Relaxed structures from a DFT study of C at the coincidence interface of Cu(111) with Al-terminated α-Al2O3(0001)

They can include metastable forms and reference structures, such as a clean host or a free molecule. Learned potentials proposed many of the starting structures, and made any amorphous part.

A periodic cell (Al32CCu95O48), relaxed in r2SCAN with the first 29 atoms held:
176
Lattice="8.8491 2.1896 0 -6.3208 6.5688 0 0 0 25.072" pbc="T T T"
O 0.329 1.472 20.946
O -5.209 5.547 20.946
O 1.09 8.306 20.946
O -2.054 2.278 20.986
O 4.766 2.576 20.965
O 2.378 3.343 20.965
O -0.176 3.919 20.971
O -2.837 4.761 20.971
O 4.236 5.027 20.965
O 1.584 5.838 20.986
O -0.777 6.645 20.971
O -3.319 7.209 20.986
Al 1.89 1.812 21.514
Al 6.335 2.918 21.514
Al -1.263 5.108 21.515
Al 3.155 6.215 21.514
Cu -2.489 2.88 23.58
Cu 0.013 2.957 23.582
Cu -3.765 5.079 23.582
Cu 1.279 5.161 23.58
Cu -2.58 7.284 23.58
Cu -0.038 7.289 23.582
Cu 2.517 2.939 23.73
Cu 5.046 2.898 23.73
Cu 3.817 5.109 23.73
Cu 1.235 0.764 23.788
Cu 7.571 2.875 23.788
Cu 2.574 7.307 23.788
Cu -1.263 5.108 23.91
Cu -1.253 2.195 0.64
Cu 2.53 4.374 0.65
Cu -3.78 6.522 0.638
Cu 1.232 6.545 0.636
Cu 6.312 2.143 0.68
Cu 1.246 2.186 0.68
Cu 3.775 2.16 0.653
Cu -2.561 4.32 0.673
Cu 0.045 4.35 0.675
Cu 5.068 4.347 0.655
Cu -1.285 6.594 0.681
Cu 3.814 6.553 0.68
Cu 2.527 8.737 0.721
Cu -0.009 1.422 2.726
Cu 2.516 1.409 2.703
Cu 5.043 1.428 2.737
Cu -1.269 3.612 2.704
Cu 1.271 3.605 2.724
Cu 3.788 3.605 2.706
Cu 6.321 3.604 2.706
Cu -5.058 5.793 2.728
Cu -2.533 5.791 2.705
Cu -0.012 5.798 2.707
Cu 2.52 5.798 2.696
Cu 5.043 5.785 2.729
Cu 1.253 7.978 2.725
Cu 1.252 0.667 4.778
Cu -2.538 2.858 4.768
Cu -0.016 2.859 4.76
Cu 2.52 2.856 4.77
Cu 5.047 2.861 4.787
Cu 7.573 2.852 4.775
Cu 1.255 5.049 4.759
Cu 3.783 5.037 4.777
Cu -3.802 5.054 4.768
Cu -1.276 5.051 4.765
Cu -2.547 7.236 4.771
Cu -0.008 7.235 4.777
Cu 2.519 7.221 4.763
Cu -1.286 2.1 6.822
Cu 1.245 2.11 6.815
Cu 3.758 2.113 6.834
Cu -2.551 4.317 6.811
Cu -0.019 4.298 6.801
Cu 2.52 4.304 6.83
Cu -1.284 6.497 6.816
Cu 1.252 6.476 6.837
Cu 3.796 6.484 6.816
Cu 2.517 8.628 6.803
Cu 6.317 2.107 6.851
Cu 5.057 4.283 6.855
Cu -3.809 6.5 6.859
Cu -0.019 1.244 8.775
Cu 4.987 1.39 8.847
Cu -1.333 3.56 8.825
Cu 1.243 3.581 8.841
Cu -0.034 5.728 8.847
Cu 3.758 3.555 8.9
Cu -5.038 5.723 8.911
Cu 5.069 5.717 8.863
Cu -2.504 5.771 8.912
Cu 2.553 5.777 8.885
Cu 1.254 7.897 8.927
Cu 2.474 1.389 8.958
Cu 6.341 3.523 8.986
Cu -0.093 2.589 10.63
Cu -0.192 7.212 10.799
Cu -3.683 4.907 10.858
Cu 3.829 5.041 10.917
Cu 1.322 5.27 10.935
Cu 4.937 2.763 10.963
Cu 1.246 0.587 11.052
Cu -2.58 2.723 11.113
Cu 2.346 2.938 11.055
Cu -1.153 4.868 11.072
Cu -2.601 7.195 11.059
Cu 2.619 7.268 11.075
Cu 7.534 2.689 11.15
C 0.542 3.839 11.873
Cu 0.841 7.042 12.816
Cu -0.63 2.57 12.875
Cu 3.833 3.663 12.856
Cu -3.826 6.026 12.854
Al 0.011 0.021 13.645
Al 4.434 1.117 13.641
Al -3.165 3.317 13.66
Al 1.209 4.361 13.714
O -1.071 1.209 14.308
O -4.236 4.502 14.313
O 2.802 4.723 14.313
O -2.388 6.184 14.35
O -0.329 8.022 14.305
O 3.363 2.287 14.351
O -1.62 3.64 14.373
O 5.196 3.999 14.364
O 0.198 5.604 14.354
O -4.782 6.929 14.382
O 2.055 7.284 14.38
O 0.762 2.875 14.463
Al 1.906 1.838 15.334
Al 6.321 2.934 15.283
Al -1.262 5.137 15.3
Al 3.166 6.207 15.287
Al 3.793 3.659 15.63
Al -3.793 5.849 15.635
Al 0.631 6.944 15.623
Al -0.628 2.573 15.666
O 7.306 1.914 16.532
O 4.948 2.586 16.542
O -2.641 4.782 16.549
O 4.146 5.193 16.538
O 1.788 5.868 16.543
O -0.871 6.489 16.55
O 3.558 7.568 16.549
O 2.88 0.811 16.56
O 0.519 1.489 16.577
O 2.304 3.197 16.569
O -0.287 4.11 16.571
O 6.714 4.288 16.55
Al 0 0 17.461
Al 4.427 1.106 17.467
Al -3.16 3.294 17.463
Al 1.267 4.39 17.47
Al 1.895 1.829 17.924
Al 6.32 2.926 17.902
Al -1.262 5.117 17.912
Al 3.162 6.207 17.902
O -0.979 1.04 18.762
O 3.452 2.134 18.774
O 0.853 3.024 18.768
O -1.777 3.616 18.77
O 5.278 4.116 18.765
O -4.134 4.324 18.76
O 2.651 4.712 18.77
O 0.291 5.42 18.774
O -2.303 6.306 18.772
O -4.931 6.894 18.767
O 2.116 7.396 18.756
O -0.509 7.994 18.76
Al -0.635 2.556 19.802
Al 3.794 3.652 19.811
Al -3.789 5.842 19.802
Al 0.634 6.933 19.801
Al 0.001 0.001 20.026
Al 4.433 1.101 20.04
Al 1.266 4.372 20.042
Al 5.681 5.477 20.038

A periodic cell (Al32CCu95O48), relaxed in r2SCAN with the first 29 atoms held:
176
Lattice="8.8491 2.1896 0 -6.3208 6.5688 0 0 0 25.072" pbc="T T T"
O 0.329 1.472 20.946
O -5.209 5.547 20.946
O 1.09 8.306 20.946
O -2.054 2.278 20.986
O 4.766 2.576 20.965
O 2.378 3.343 20.965
O -0.176 3.919 20.971
O -2.837 4.761 20.971
O 4.236 5.027 20.965
O 1.584 5.838 20.986
O -0.777 6.645 20.971
O -3.319 7.209 20.986
Al 1.89 1.812 21.514
Al 6.335 2.918 21.514
Al -1.263 5.108 21.515
Al 3.155 6.215 21.514
Cu -2.489 2.88 23.58
Cu 0.013 2.957 23.582
Cu -3.765 5.079 23.582
Cu 1.279 5.161 23.58
Cu -2.58 7.284 23.58
Cu -0.038 7.289 23.582
Cu 2.517 2.939 23.73
Cu 5.046 2.898 23.73
Cu 3.817 5.109 23.73
Cu 1.235 0.764 23.788
Cu 7.571 2.875 23.788
Cu 2.574 7.307 23.788
Cu -1.263 5.108 23.91
Cu -1.266 2.211 0.639
Cu 3.763 2.176 0.649
Cu 2.516 4.392 0.649
Cu -3.791 6.535 0.638
Cu 1.22 6.562 0.636
Cu 1.231 2.204 0.674
Cu 6.301 2.159 0.679
Cu -2.573 4.334 0.67
Cu 0.033 4.366 0.677
Cu 5.055 4.361 0.652
Cu -1.298 6.608 0.676
Cu 3.803 6.568 0.68
Cu 2.516 8.752 0.722
Cu 2.49 1.439 2.691
Cu -0.032 1.453 2.727
Cu 5.019 1.456 2.725
Cu -1.29 3.643 2.706
Cu 1.244 3.637 2.723
Cu 3.761 3.634 2.7
Cu 6.301 3.634 2.702
Cu -5.08 5.822 2.73
Cu -2.556 5.817 2.703
Cu -0.037 5.829 2.704
Cu 2.497 5.835 2.696
Cu 5.024 5.809 2.721
Cu 1.231 8.013 2.728
Cu -2.586 7.276 4.748
Cu 1.216 0.712 4.775
Cu -2.564 2.898 4.766
Cu -0.051 2.905 4.77
Cu 2.479 2.901 4.757
Cu 5.01 2.904 4.766
Cu 7.539 2.905 4.787
Cu -3.833 5.083 4.762
Cu -1.309 5.094 4.77
Cu 1.218 5.102 4.754
Cu 3.747 5.088 4.761
Cu -0.045 7.282 4.769
Cu 2.482 7.28 4.779
Cu 1.193 2.166 6.821
Cu 3.711 2.164 6.796
Cu 6.255 2.167 6.835
Cu 5.013 4.348 6.816
Cu -2.586 4.351 6.82
Cu -0.063 4.359 6.81
Cu 2.471 4.368 6.8
Cu -3.862 6.53 6.818
Cu 1.198 6.549 6.838
Cu 3.74 6.541 6.817
Cu -1.341 6.558 6.804
Cu 2.464 8.732 6.843
Cu -1.326 2.164 6.862
Cu 4.92 1.456 8.847
Cu 3.733 3.618 8.821
Cu 1.22 3.654 8.824
Cu -0.125 5.819 8.842
Cu -0.061 1.412 8.913
Cu 2.433 1.383 8.863
Cu -1.346 3.632 8.891
Cu 6.269 3.607 8.947
Cu -5.146 5.799 8.892
Cu -2.602 5.805 8.865
Cu 2.466 5.842 8.873
Cu 4.995 5.765 8.866
Cu 1.182 8.013 8.91
Cu 2.492 2.75 10.83
Cu 0.03 2.969 10.808
Cu -3.874 4.971 10.82
Cu -0.215 7.347 10.814
Cu 3.67 5.085 10.929
Cu 1.07 5.294 10.889
Cu 4.983 2.886 10.957
Cu -1.398 5.07 11.014
Cu -2.623 7.218 11.028
Cu 2.448 7.34 11.034
Cu 1.181 0.65 11.076
Cu -2.593 2.873 11.063
Cu 7.548 2.897 11.097
C 2.17 4.225 11.928
Cu -0.882 2.428 12.834
Cu -3.785 6.037 12.842
Cu 0.801 6.947 12.825
Cu 3.758 3.719 12.912
Al -3.167 3.311 13.648
Al -6.311 6.567 13.641
Al 1.304 4.347 13.733
Al -1.877 7.664 13.653
O 0.751 2.835 14.34
O 5.198 3.963 14.31
O -4.231 4.483 14.319
O 0.211 5.555 14.32
O -0.325 7.992 14.325
O -1.06 1.155 14.37
O 3.377 2.266 14.36
O -1.617 3.612 14.356
O -2.374 6.157 14.351
O -4.772 6.902 14.369
O 2.062 7.25 14.366
O 2.821 4.698 14.493
Al 1.897 1.83 15.303
Al 6.315 2.911 15.292
Al -1.248 5.108 15.289
Al 3.185 6.217 15.329
Al -0.625 2.549 15.629
Al -3.778 5.843 15.632
Al 0.642 6.93 15.624
Al 3.793 3.653 15.676
O 7.304 1.895 16.546
O 4.952 2.577 16.549
O -0.272 4.089 16.543
O 6.711 4.279 16.54
O -2.629 4.769 16.546
O -0.863 6.471 16.541
O 2.886 0.804 16.551
O 0.524 1.483 16.555
O 2.291 3.177 16.573
O 4.164 5.189 16.576
O 1.79 5.875 16.571
O 3.57 7.569 16.556
Al -3.144 3.288 17.472
Al 1.268 4.383 17.472
Al -6.319 6.567 17.459
Al -1.892 7.659 17.465
Al 1.898 1.825 17.913
Al 6.324 2.918 17.907
Al -1.258 5.11 17.904
Al 3.17 6.202 17.922
O -0.974 1.039 18.759
O 3.455 2.129 18.771
O 0.854 3.018 18.767
O -1.77 3.612 18.767
O 5.286 4.11 18.772
O -4.125 4.324 18.769
O 2.652 4.705 18.776
O 0.291 5.413 18.771
O -2.3 6.3 18.768
O -4.929 6.894 18.764
O 2.121 7.394 18.764
O -0.508 7.986 18.76
Al -0.633 2.554 19.801
Al 3.796 3.648 19.812
Al -3.788 5.842 19.803
Al 0.636 6.93 19.802
Al 0.002 0 20.025
Al 4.434 1.1 20.039
Al 1.267 4.369 20.042
Al 5.682 5.476 20.042

A periodic cell (Al32CCu95O48), relaxed in r2SCAN with the first 29 atoms held:
176
Lattice="8.8491 2.1896 0 -6.3208 6.5688 0 0 0 25.072" pbc="T T T"
O 0.329 1.472 20.946
O -5.209 5.547 20.946
O 1.09 8.306 20.946
O -2.054 2.278 20.986
O 4.766 2.576 20.965
O 2.378 3.343 20.965
O -0.176 3.919 20.971
O -2.837 4.761 20.971
O 4.236 5.027 20.965
O 1.584 5.838 20.986
O -0.777 6.645 20.971
O -3.319 7.209 20.986
Al 1.89 1.812 21.514
Al 6.335 2.918 21.514
Al -1.263 5.108 21.515
Al 3.155 6.215 21.514
Cu -2.489 2.88 23.58
Cu 0.013 2.957 23.582
Cu -3.765 5.079 23.582
Cu 1.279 5.161 23.58
Cu -2.58 7.284 23.58
Cu -0.038 7.289 23.582
Cu 2.517 2.939 23.73
Cu 5.046 2.898 23.73
Cu 3.817 5.109 23.73
Cu 1.235 0.764 23.788
Cu 7.571 2.875 23.788
Cu 2.574 7.307 23.788
Cu -1.263 5.108 23.91
Cu -1.204 2.232 0.632
Cu 5.115 4.385 0.645
Cu -3.731 6.559 0.633
Cu 1.278 6.583 0.641
Cu 0.041 0.015 0.72
Cu 1.292 2.221 0.679
Cu 3.819 2.199 0.651
Cu 6.355 2.182 0.68
Cu -2.517 4.355 0.686
Cu 0.091 4.388 0.668
Cu 2.574 4.409 0.654
Cu -1.235 6.628 0.673
Cu 3.862 6.59 0.672
Cu 0.082 1.495 2.724
Cu 2.604 1.479 2.694
Cu 5.132 1.497 2.721
Cu -1.178 3.682 2.707
Cu 1.355 3.679 2.726
Cu 3.875 3.678 2.699
Cu 6.413 3.678 2.693
Cu -4.969 5.863 2.717
Cu -2.445 5.861 2.706
Cu 0.076 5.866 2.706
Cu 2.605 5.875 2.696
Cu 5.131 5.853 2.729
Cu 1.339 8.052 2.726
Cu 1.387 0.772 4.765
Cu -2.404 2.96 4.767
Cu 0.114 2.965 4.77
Cu 2.651 2.96 4.755
Cu 5.179 2.969 4.761
Cu 7.703 2.969 4.77
Cu 3.903 5.149 4.761
Cu -3.673 5.151 4.764
Cu -1.145 5.153 4.774
Cu 1.38 5.156 4.769
Cu -2.41 7.342 4.753
Cu 0.118 7.341 4.765
Cu 2.643 7.34 4.769
Cu 0.164 0.064 6.809
Cu -1.111 2.247 6.848
Cu 3.944 2.247 6.81
Cu 6.478 2.249 6.814
Cu 1.419 2.251 6.803
Cu -2.376 4.436 6.825
Cu 0.145 4.429 6.834
Cu 2.684 4.434 6.814
Cu 5.209 4.432 6.812
Cu -3.621 6.627 6.814
Cu -1.102 6.631 6.815
Cu 1.415 6.62 6.838
Cu 3.939 6.619 6.808
Cu -4.84 5.904 8.828
Cu 1.485 8.12 8.838
Cu 0.211 1.548 8.872
Cu 2.718 1.524 8.868
Cu 5.221 1.538 8.86
Cu -1.108 3.73 8.918
Cu 1.465 3.737 8.855
Cu 3.98 3.71 8.865
Cu 6.493 3.717 8.893
Cu -2.288 5.928 8.871
Cu 0.191 5.883 8.9
Cu 2.721 5.893 8.894
Cu 5.236 5.878 8.85
Cu -3.48 5.109 10.783
Cu 0.188 7.462 10.795
Cu 1.506 0.795 10.921
Cu 2.713 2.988 10.89
Cu 0.274 3.085 10.867
Cu 7.812 3.148 10.939
Cu 2.926 7.318 10.912
Cu -2.318 3.026 11.039
Cu 5.23 2.988 10.979
Cu 4.075 5.151 10.964
Cu -0.993 5.236 11.079
Cu 1.526 5.176 11.084
Cu -2.332 7.367 11.073
C 1.592 8.133 11.945
Cu -3.781 6.134 12.793
Cu -0.789 2.551 12.858
Cu 3.814 3.66 12.854
Cu 0.72 6.746 12.932
Al 1.254 4.323 13.635
Al 5.641 5.486 13.648
Al 4.42 1.099 13.682
Al 2.414 8.706 13.707
O 3.331 2.269 14.34
O 0.727 2.837 14.316
O -4.272 4.477 14.308
O 0.181 5.511 14.338
O -4.836 6.895 14.312
O -1.105 1.186 14.389
O -1.662 3.614 14.368
O 5.172 3.965 14.354
O 2.786 4.692 14.355
O -2.41 6.157 14.363
O -0.359 7.972 14.376
O 2.001 7.221 14.482
Al 1.857 1.81 15.281
Al 6.286 2.91 15.315
Al -1.294 5.101 15.304
Al 3.154 6.176 15.318
Al -0.667 2.543 15.639
Al 3.763 3.633 15.636
Al -3.822 5.822 15.61
Al 0.619 6.923 15.686
O 2.855 0.793 16.531
O 0.499 1.473 16.544
O 2.26 3.171 16.541
O -0.301 4.079 16.546
O -2.665 4.762 16.548
O 7.275 1.896 16.58
O 4.916 2.57 16.553
O 6.686 4.273 16.565
O 4.127 5.166 16.553
O 1.769 5.84 16.582
O -0.891 6.454 16.559
O 3.545 7.552 16.559
Al 1.245 4.362 17.473
Al 5.671 5.47 17.469
Al -1.921 7.654 17.464
Al 2.516 8.749 17.464
Al 1.883 1.817 17.9
Al 6.308 2.915 17.919
Al -1.278 5.102 17.914
Al 3.146 6.192 17.918
O -0.984 1.036 18.767
O 3.437 2.123 18.765
O 0.843 3.01 18.761
O -1.786 3.607 18.771
O 5.269 4.107 18.775
O -4.144 4.315 18.766
O 2.641 4.693 18.775
O 0.277 5.405 18.775
O -2.316 6.297 18.768
O -4.94 6.889 18.759
O 2.109 7.388 18.767
O -0.524 7.98 18.765
Al -0.639 2.552 19.803
Al 3.788 3.645 19.812
Al -3.795 5.839 19.802
Al 0.629 6.928 19.803
Al 4.429 1.098 20.039
Al 8.848 2.189 20.027
Al 1.264 4.368 20.042
Al 5.679 5.475 20.042

A periodic cell (Al32CCu95O48), relaxed in r2SCAN with the first 29 atoms held:
176
Lattice="8.8491 2.1896 0 -6.3208 6.5688 0 0 0 25.072" pbc="T T T"
O 0.329 1.472 20.946
O -5.209 5.547 20.946
O 1.09 8.306 20.946
O -2.054 2.278 20.986
O 4.766 2.576 20.965
O 2.378 3.343 20.965
O -0.176 3.919 20.971
O -2.837 4.761 20.971
O 4.236 5.027 20.965
O 1.584 5.838 20.986
O -0.777 6.645 20.971
O -3.319 7.209 20.986
Al 1.89 1.812 21.514
Al 6.335 2.918 21.514
Al -1.263 5.108 21.515
Al 3.155 6.215 21.514
Cu -2.489 2.88 23.58
Cu 0.013 2.957 23.582
Cu -3.765 5.079 23.582
Cu 1.279 5.161 23.58
Cu -2.58 7.284 23.58
Cu -0.038 7.289 23.582
Cu 2.517 2.939 23.73
Cu 5.046 2.898 23.73
Cu 3.817 5.109 23.73
Cu 1.235 0.764 23.788
Cu 7.571 2.875 23.788
Cu 2.574 7.307 23.788
Cu -1.263 5.108 23.91
Cu -1.259 2.238 0.627
Cu 3.768 2.204 0.65
Cu 2.521 4.417 0.644
Cu 5.062 4.389 0.646
Cu -3.785 6.565 0.636
Cu 1.223 6.589 0.63
Cu -0.009 0.019 0.717
Cu 1.238 2.229 0.67
Cu 6.303 2.187 0.674
Cu -2.57 4.364 0.674
Cu 0.041 4.392 0.676
Cu -1.291 6.634 0.667
Cu 3.809 6.594 0.675
Cu -0.019 1.507 2.711
Cu 2.504 1.488 2.691
Cu 5.027 1.506 2.718
Cu -1.28 3.692 2.699
Cu 1.259 3.689 2.72
Cu 3.772 3.69 2.691
Cu 6.312 3.688 2.683
Cu -5.07 5.871 2.719
Cu -2.545 5.871 2.703
Cu -0.029 5.875 2.7
Cu 2.498 5.886 2.686
Cu 5.029 5.865 2.721
Cu 1.236 8.062 2.715
Cu -2.557 2.978 4.749
Cu 5.026 2.986 4.738
Cu 7.555 2.984 4.749
Cu 3.745 5.168 4.747
Cu 1.238 0.787 4.757
Cu -0.03 2.982 4.753
Cu 2.505 2.977 4.753
Cu -3.823 5.166 4.763
Cu -1.297 5.165 4.77
Cu 1.228 5.171 4.759
Cu -0.034 7.35 4.755
Cu -2.563 7.354 4.76
Cu 2.489 7.355 4.759
Cu -0.045 0.077 6.792
Cu -1.308 2.276 6.807
Cu 1.233 2.27 6.793
Cu 3.755 2.271 6.799
Cu 6.274 2.267 6.772
Cu -0.049 4.447 6.824
Cu -2.578 4.456 6.821
Cu 2.479 4.462 6.815
Cu 4.997 4.46 6.777
Cu -3.833 6.647 6.825
Cu -1.303 6.642 6.818
Cu 1.217 6.633 6.831
Cu 3.738 6.645 6.802
Cu -0.028 1.566 8.81
Cu 4.997 1.567 8.836
Cu 3.723 3.752 8.848
Cu 6.233 3.759 8.802
Cu -5.124 5.926 8.839
Cu 4.984 5.899 8.834
Cu 1.198 8.123 8.815
Cu 2.5 1.562 8.874
Cu 1.227 3.748 8.856
Cu -1.358 3.752 8.902
Cu -0.054 5.889 8.894
Cu 2.474 5.943 8.92
Cu -2.553 5.956 8.88
Cu -0.013 3.109 10.834
Cu 7.42 3.091 10.759
Cu -3.831 5.117 10.762
Cu -0.132 7.42 10.811
Cu 1.326 0.825 10.905
Cu 4.969 3.026 10.879
Cu 2.46 3.054 10.942
Cu 1.218 5.21 11.036
Cu 3.74 5.219 10.976
Cu 2.417 7.442 10.992
Cu -2.602 3.026 11.065
Cu -1.337 5.241 11.08
Cu -2.557 7.425 11.059
C -0.145 0.379 11.987
Cu -0.835 2.188 12.794
Cu 3.797 3.655 12.849
Cu -3.711 6.092 12.817
Cu 0.784 6.796 12.835
Al -3.165 3.293 13.654
Al 1.256 4.324 13.655
Al -1.853 7.656 13.664
Al 2.55 8.732 13.868
O 0.775 2.811 14.315
O -1.59 3.585 14.307
O 5.211 3.961 14.348
O -4.229 4.479 14.305
O 2.814 4.68 14.346
O -0.294 7.982 14.313
O 3.391 2.259 14.351
O 0.219 5.518 14.365
O -2.352 6.151 14.366
O -4.717 6.887 14.417
O 2.044 7.192 14.403
O -1.059 1.153 14.494
Al 1.915 1.829 15.31
Al 6.302 2.895 15.328
Al -1.253 5.075 15.288
Al 3.189 6.171 15.304
Al -0.628 2.537 15.643
Al 3.799 3.636 15.63
Al -3.771 5.832 15.641
Al 0.643 6.903 15.645
O -0.275 4.07 16.548
O -2.629 4.746 16.54
O 4.156 5.166 16.546
O 2.895 0.796 16.569
O 0.536 1.478 16.568
O 7.298 1.871 16.573
O 4.944 2.564 16.552
O 2.3 3.179 16.55
O 6.711 4.27 16.575
O 1.8 5.84 16.566
O -0.865 6.451 16.551
O 3.566 7.55 16.553
Al 1.27 4.364 17.47
Al 5.693 5.464 17.473
Al -1.886 7.649 17.472
Al 2.535 8.746 17.466
Al 1.905 1.813 17.914
Al 6.327 2.914 17.92
Al -1.258 5.1 17.907
Al 3.162 6.193 17.911
O -0.971 1.033 18.768
O 3.455 2.125 18.775
O 0.859 3.011 18.765
O -1.773 3.608 18.773
O 5.281 4.105 18.777
O -4.13 4.315 18.761
O 2.654 4.697 18.774
O 0.292 5.406 18.771
O -2.298 6.291 18.772
O -4.928 6.886 18.767
O 2.122 7.385 18.767
O -0.509 7.981 18.767
Al -0.633 2.552 19.802
Al 3.794 3.645 19.813
Al -3.788 5.837 19.802
Al 0.636 6.927 19.802
Al 4.433 1.098 20.042
Al 1.267 4.368 20.041
Al 5.682 5.475 20.042
Al -6.319 6.566 20.027

A periodic cell (Al32CCu95O48), relaxed in r2SCAN with the first 29 atoms held:
176
Lattice="8.8491 2.1896 0 -6.3208 6.5688 0 0 0 25.072" pbc="T T T"
O 0.329 1.472 20.946
O -5.209 5.547 20.946
O 1.09 8.306 20.946
O -2.054 2.278 20.986
O 4.766 2.576 20.965
O 2.378 3.343 20.965
O -0.176 3.919 20.971
O -2.837 4.761 20.971
O 4.236 5.027 20.965
O 1.584 5.838 20.986
O -0.777 6.645 20.971
O -3.319 7.209 20.986
Al 1.89 1.812 21.514
Al 6.335 2.918 21.514
Al -1.263 5.108 21.515
Al 3.155 6.215 21.514
Cu -2.489 2.88 23.58
Cu 0.013 2.957 23.582
Cu -3.765 5.079 23.582
Cu 1.279 5.161 23.58
Cu -2.58 7.284 23.58
Cu -0.038 7.289 23.582
Cu 2.517 2.939 23.73
Cu 5.046 2.898 23.73
Cu 3.817 5.109 23.73
Cu 1.235 0.764 23.788
Cu 7.571 2.875 23.788
Cu 2.574 7.307 23.788
Cu -1.263 5.108 23.91
Cu -1.262 2.214 0.638
Cu -3.788 6.54 0.638
Cu 1.225 6.565 0.64
Cu 1.236 2.207 0.677
Cu 3.768 2.178 0.654
Cu 6.303 2.161 0.68
Cu 8.838 2.188 0.724
Cu -2.569 4.338 0.674
Cu 0.038 4.37 0.682
Cu 2.522 4.393 0.653
Cu 5.059 4.364 0.652
Cu -1.291 6.609 0.68
Cu 3.805 6.572 0.679
Cu 2.498 1.443 2.699
Cu -0.024 1.463 2.728
Cu 5.027 1.459 2.735
Cu -1.283 3.649 2.711
Cu 1.256 3.643 2.731
Cu 3.772 3.64 2.708
Cu 6.308 3.641 2.698
Cu -5.075 5.826 2.731
Cu -2.551 5.823 2.705
Cu -0.027 5.834 2.716
Cu 2.504 5.838 2.702
Cu 5.027 5.818 2.721
Cu 1.235 8.017 2.732
Cu 1.226 0.717 4.775
Cu -2.561 2.908 4.76
Cu -0.037 2.917 4.775
Cu 2.5 2.907 4.771
Cu 5.029 2.913 4.774
Cu 7.551 2.916 4.774
Cu -3.828 5.094 4.765
Cu -1.302 5.107 4.778
Cu 1.231 5.105 4.772
Cu 3.756 5.095 4.772
Cu -2.572 7.284 4.761
Cu -0.033 7.287 4.788
Cu 2.485 7.282 4.784
Cu -1.322 2.179 6.835
Cu 1.218 2.176 6.806
Cu 3.755 2.179 6.814
Cu 6.285 2.18 6.836
Cu -2.584 4.367 6.818
Cu -0.055 4.374 6.826
Cu 2.483 4.379 6.832
Cu 5.016 4.36 6.832
Cu -3.838 6.543 6.827
Cu -1.314 6.565 6.834
Cu 3.739 6.555 6.822
Cu 2.47 8.736 6.833
Cu 1.207 6.548 6.87
Cu -0.106 1.416 8.875
Cu 2.534 1.402 8.864
Cu 4.995 1.46 8.864
Cu 3.748 3.647 8.878
Cu 6.265 3.628 8.937
Cu -1.389 3.665 8.877
Cu 1.228 3.689 8.86
Cu -5.137 5.81 8.884
Cu -2.556 5.832 8.892
Cu -0.072 5.795 8.919
Cu 4.99 5.802 8.863
Cu 2.47 5.853 8.94
Cu 1.197 8.019 8.92
C 1.24 2.122 10.063
Cu -3.866 5.034 10.806
Cu -0.164 7.324 10.845
Cu -0.133 3.136 10.87
Cu 5 2.904 10.961
Cu 3.755 5.131 10.965
Cu -2.607 2.909 11.094
Cu 7.522 2.887 11.095
Cu 2.501 3.044 11.107
Cu -1.416 5.174 11.129
Cu 1.183 5.186 11.087
Cu -2.612 7.332 11.089
Cu 2.442 7.305 11.073
Cu 1.166 0.61 11.226
Cu -0.898 2.385 12.858
Cu 3.866 3.694 12.893
Cu -3.747 6.013 12.869
Cu 0.793 6.837 12.862
Al 4.448 1.1 13.638
Al 1.269 4.355 13.649
Al -6.301 6.557 13.643
Al -3.159 3.306 13.67
O 0.765 2.841 14.302
O -4.224 4.487 14.322
O -0.314 7.988 14.31
O -1.051 1.147 14.382
O 3.384 2.273 14.352
O -1.612 3.613 14.38
O 5.212 3.978 14.365
O 2.818 4.703 14.359
O 0.22 5.539 14.368
O -2.364 6.165 14.364
O -4.766 6.902 14.378
O 2.06 7.251 14.373
Al 1.901 1.838 15.29
Al 6.321 2.901 15.304
Al -1.253 5.108 15.309
Al 3.179 6.2 15.301
Al -0.626 2.553 15.634
Al 3.797 3.647 15.644
Al -3.783 5.845 15.643
Al 0.644 6.925 15.635
O 0.528 1.487 16.547
O 4.95 2.573 16.548
O 2.291 3.188 16.546
O 4.154 5.182 16.549
O 2.885 0.81 16.553
O 7.305 1.89 16.551
O -0.275 4.084 16.555
O 6.719 4.274 16.554
O -2.634 4.771 16.555
O 1.797 5.86 16.555
O -0.862 6.47 16.552
O 3.564 7.562 16.552
Al -3.152 3.282 17.467
Al 1.269 4.38 17.468
Al -6.316 6.568 17.457
Al -1.891 7.661 17.468
Al 1.901 1.824 17.907
Al 6.324 2.918 17.911
Al -1.259 5.107 17.915
Al 3.166 6.202 17.911
O -0.972 1.038 18.759
O 3.453 2.131 18.769
O 0.857 3.017 18.763
O -1.773 3.61 18.771
O 5.282 4.11 18.769
O -4.129 4.32 18.763
O 2.653 4.704 18.769
O 0.293 5.413 18.771
O -2.301 6.301 18.771
O -4.929 6.894 18.759
O 2.12 7.392 18.761
O -0.508 7.987 18.763
Al -0.633 2.553 19.802
Al 3.794 3.648 19.812
Al -3.789 5.84 19.802
Al 0.636 6.93 19.803
Al 4.433 1.1 20.041
Al 1.267 4.369 20.041
Al 5.682 5.476 20.041
Al -6.319 6.568 20.025
